Relaxed point defects in NaTaN2 (Pna21)

Each is one defect in a periodic cell, named by the atoms that it adds and removes. Nearby atoms may have rearranged, and its site needn't be the most stable one. Unless it was free, the lattice is the bulk crystal's, which may come from another functional.

One interstitial He atom (HeN32Na16Ta16), relaxed in r2SCAN with the lattice free:
65
Lattice="5.9499 -7.4889 5.5842 -0.0045 -14.987 -0.0076 11.9122 0.0035 -0.0085" pbc="T T T"
Na 0.409 -14.08 0.009
Na 9.38 -12.142 0.001
Na 0.435 -6.597 0.018
Na 6.367 -6.586 0.001
Na 3.417 -4.658 -0.001
Na 9.352 -4.659 -0.002
Ta 0.385 -10.296 0.088
Ta 6.341 -10.301 0.1
Ta 3.37 -8.442 0.09
Ta 9.315 -8.448 0.098
Ta 0.395 -2.817 0.115
Ta 6.342 -2.794 0.089
Ta 3.351 -0.957 0.092
Ta 9.342 -0.945 0.094
He 4.694 -13.772 0.639
N 3.202 -15.612 1.982
N 9.172 -15.618 1.981
N 6.177 -10.602 2
N 12.15 -10.596 1.976
N 3.229 -8.139 1.986
N 9.168 -8.148 1.994
N 6.196 -3.091 1.988
N 12.155 -3.106 2.002
N 6.647 -6.226 2.445
N 6.653 -13.717 2.477
N 12.592 -13.725 2.466
N 3.656 -12.497 2.523
N 9.625 -12.491 2.469
N 12.623 -6.238 2.489
N 3.682 -4.997 2.45
N 9.635 -5.014 2.481
Na 8.485 -17.818 2.783
Na 14.442 -17.816 2.792
Na 5.5 -15.889 2.794
Na 11.463 -15.899 2.794
Na 8.476 -10.335 2.8
Na 14.439 -10.322 2.794
Na 5.515 -8.404 2.808
Na 11.46 -8.405 2.79
Ta 8.526 -14.035 2.889
Ta 14.461 -14.04 2.902
Ta 5.54 -12.183 2.914
Ta 11.5 -12.177 2.884
Ta 8.515 -6.556 2.878
Ta 14.507 -6.543 2.87
Ta 5.553 -4.683 2.878
Ta 11.51 -4.696 2.894
N 5.698 -19.373 4.77
N 11.656 -19.37 4.777
N 14.603 -14.353 4.797
N 8.679 -14.338 4.786
N 5.698 -11.895 4.81
N 11.657 -11.875 4.78
N 8.619 -6.878 4.768
N 14.694 -6.838 4.765
N 11.178 -8.754 5.246
N 8.207 -17.466 5.252
N 14.166 -17.482 5.267
N 11.191 -16.25 5.251
N 17.139 -16.241 5.251
N 8.218 -9.999 5.276
N 14.167 -9.958 5.255
N 17.161 -8.761 5.265
Na 12.47 -21.589 5.519
Na 9.32 -19.624 5.558
